Relaxed surfaces of HfGe (Pnma)

Miller indices refer to the conventional cell with roughly a = 7.1 Å, b = 3.9 Å, c = 5.3 Å. A slab's termination, or an adsorbate's site, needn't be the most stable one. Unless it was free, the lattice is the bulk crystal's, which may come from another functional.

A (210) slab with OH added as an adsorbate (32 Ge, 1 H, 32 Hf and 1 O atoms), relaxed in RPBE with the first 32 atoms held:
66
Lattice="-10.8044 0 0 -5.4022 -10.6274 0 0 0 23.7154" pbc="T T F"
Ge -11.674 -5.822 6.075
Ge -6.272 -5.822 6.075
Ge -7.234 -0.508 6.075
Ge -1.832 -0.508 6.075
Hf -12.778 -8.443 6.61
Hf -7.375 -8.443 6.61
Hf -11.532 -3.129 6.61
Hf -6.13 -3.129 6.61
Ge -10 -7.804 6.664
Ge -4.598 -7.804 6.664
Ge -8.907 -2.49 6.664
Ge -3.505 -2.49 6.664
Hf -15.479 -10.582 7.036
Hf -10.077 -10.582 7.036
Hf -8.831 -5.269 7.036
Hf -3.429 -5.269 7.036
Ge -11.566 -8.837 8.971
Ge -6.163 -8.837 8.971
Hf -11.547 -6.068 8.956
Hf -6.145 -6.068 8.956
Ge -7.342 -3.524 8.971
Ge -1.94 -3.524 8.971
Hf -7.361 -0.754 8.956
Hf -1.958 -0.754 8.956
Hf -14.221 -8.212 9.481
Hf -8.819 -8.212 9.481
Hf -10.089 -2.898 9.481
Hf -4.687 -2.898 9.481
Ge -9.008 -5.468 9.743
Ge -3.606 -5.468 9.743
Ge -9.9 -0.154 9.743
Ge -4.498 -0.154 9.743
Ge -12.605 -6.475 11.47
Ge -7.194 -6.479 11.465
Ge -6.283 -1.176 11.469
Ge -0.91 -1.166 11.476
Hf -6.118 -9.051 11.725
Hf -11.524 -9.046 11.729
Hf -1.985 -3.736 11.718
Hf -7.361 -3.733 11.75
Ge -14.266 -8.428 12.231
Ge -8.867 -8.414 12.233
Ge -10.025 -3.1 12.244
Hf -3.442 -0.555 12.247
Hf -10.066 -5.869 12.254
Hf -4.651 -5.866 12.256
Hf -8.827 -0.569 12.255
Ge -4.595 -3.116 12.352
Hf -12.784 -6.689 14.165
Hf -7.372 -6.665 14.162
Hf -6.123 -1.343 14.179
Hf -0.697 -1.329 14.175
Ge -11.585 -4.147 14.445
Ge -7.306 -9.439 14.536
Ge -6.183 -4.134 14.541
Ge -12.698 -9.456 14.559
Hf -10.082 -8.796 14.591
Hf -4.678 -8.845 14.58
Hf -8.809 -3.5 14.606
Hf -3.396 -3.526 15.035
Ge -4.57 -6.189 15.097
Ge -9.933 -6.109 15.137
Ge -8.955 -0.812 15.146
Ge -3.566 -0.733 15.11
O -3.277 -3.569 16.975
H -3.245 -4.188 17.714

A (210) slab with OH added as an adsorbate (32 Ge, 1 H, 32 Hf and 1 O atoms), relaxed in RPBE with the first 32 atoms held:
66
Lattice="-10.8044 0 0 -5.4022 -10.6274 0 0 0 23.7154" pbc="T T F"
Ge -11.674 -5.822 6.075
Ge -6.272 -5.822 6.075
Ge -7.234 -0.508 6.075
Ge -1.832 -0.508 6.075
Hf -12.778 -8.443 6.61
Hf -7.375 -8.443 6.61
Hf -11.532 -3.129 6.61
Hf -6.13 -3.129 6.61
Ge -10 -7.804 6.664
Ge -4.598 -7.804 6.664
Ge -8.907 -2.49 6.664
Ge -3.505 -2.49 6.664
Hf -15.479 -10.582 7.036
Hf -10.077 -10.582 7.036
Hf -8.831 -5.269 7.036
Hf -3.429 -5.269 7.036
Ge -11.566 -8.837 8.971
Ge -6.163 -8.837 8.971
Hf -11.547 -6.068 8.956
Hf -6.145 -6.068 8.956
Ge -7.342 -3.524 8.971
Ge -1.94 -3.524 8.971
Hf -7.361 -0.754 8.956
Hf -1.958 -0.754 8.956
Hf -14.221 -8.212 9.481
Hf -8.819 -8.212 9.481
Hf -10.089 -2.898 9.481
Hf -4.687 -2.898 9.481
Ge -9.008 -5.468 9.743
Ge -3.606 -5.468 9.743
Ge -9.9 -0.154 9.743
Ge -4.498 -0.154 9.743
Ge -12.609 -6.489 11.455
Ge -7.218 -6.481 11.541
Ge -6.311 -1.181 11.467
Ge -0.893 -1.161 11.455
Hf -11.54 -9.064 11.746
Hf -6.094 -9.025 11.731
Hf -1.973 -3.732 11.723
Hf -7.373 -3.755 11.754
Ge -8.882 -8.43 12.219
Ge -10.028 -3.124 12.243
Ge -4.637 -3.125 12.227
Hf -3.462 -0.588 12.231
Ge -14.276 -8.427 12.318
Hf -10.061 -5.891 12.261
Hf -4.658 -5.891 12.254
Hf -8.852 -0.567 12.258
Ge -7.412 -9.613 14.245
Hf -12.697 -6.702 14.154
Hf -6.145 -1.369 14.172
Hf -0.721 -1.408 14.151
Hf -7.284 -6.763 14.355
Ge -11.564 -4.17 14.531
Ge -12.729 -9.466 14.566
Hf -10.092 -8.842 14.595
Ge -6.17 -4.145 14.602
Hf -8.806 -3.51 14.612
Hf -3.371 -3.446 14.566
Hf -4.782 -8.738 14.758
Ge -4.351 -5.96 15.045
Ge -8.994 -0.795 15.142
Ge -9.868 -6.152 15.155
Ge -3.617 -0.811 15.166
O -6.24 -7.837 16.118
H -6.855 -8.461 16.549

A (210) slab (32 Ge and 32 Hf atoms), relaxed in RPBE with the first 32 atoms held:
64
Lattice="-10.8044 0 0 -5.4022 -10.6274 0 0 0 23.7154" pbc="T T F"
Ge -11.674 -5.822 6.075
Ge -6.272 -5.822 6.075
Ge -7.234 -0.508 6.075
Ge -1.832 -0.508 6.075
Hf -12.778 -8.443 6.61
Hf -7.375 -8.443 6.61
Hf -11.532 -3.129 6.61
Hf -6.13 -3.129 6.61
Ge -10 -7.804 6.664
Ge -4.598 -7.804 6.664
Ge -8.907 -2.49 6.664
Ge -3.505 -2.49 6.664
Hf -15.479 -10.582 7.036
Hf -10.077 -10.582 7.036
Hf -8.831 -5.269 7.036
Hf -3.429 -5.269 7.036
Ge -11.566 -8.837 8.971
Ge -6.163 -8.837 8.971
Hf -11.547 -6.068 8.956
Hf -6.145 -6.068 8.956
Ge -7.342 -3.524 8.971
Ge -1.94 -3.524 8.971
Hf -7.361 -0.754 8.956
Hf -1.958 -0.754 8.956
Hf -14.221 -8.212 9.481
Hf -8.819 -8.212 9.481
Hf -10.089 -2.898 9.481
Hf -4.687 -2.898 9.481
Ge -9.008 -5.468 9.743
Ge -3.606 -5.468 9.743
Ge -9.9 -0.154 9.743
Ge -4.498 -0.154 9.743
Ge -12.601 -6.48 11.471
Ge -7.2 -6.478 11.471
Ge -6.308 -1.164 11.472
Ge -0.903 -1.165 11.472
Hf -11.518 -9.049 11.736
Hf -6.117 -9.049 11.738
Hf -7.388 -3.734 11.735
Hf -1.987 -3.736 11.737
Ge -14.265 -8.423 12.245
Ge -8.862 -8.424 12.245
Ge -10.044 -3.109 12.244
Ge -4.644 -3.109 12.244
Hf -10.063 -5.88 12.259
Hf -4.659 -5.877 12.258
Hf -8.846 -0.565 12.259
Hf -3.442 -0.565 12.258
Hf -12.776 -6.679 14.178
Hf -7.374 -6.678 14.177
Hf -6.129 -1.364 14.177
Hf -0.728 -1.367 14.178
Ge -12.701 -9.458 14.555
Ge -7.297 -9.458 14.559
Hf -10.076 -8.818 14.605
Hf -4.674 -8.816 14.606
Ge -11.608 -4.146 14.555
Ge -6.204 -4.143 14.554
Hf -8.83 -3.503 14.603
Hf -3.426 -3.504 14.603
Ge -9.932 -6.127 15.139
Ge -4.529 -6.122 15.138
Ge -8.974 -0.812 15.139
Ge -3.571 -0.811 15.135
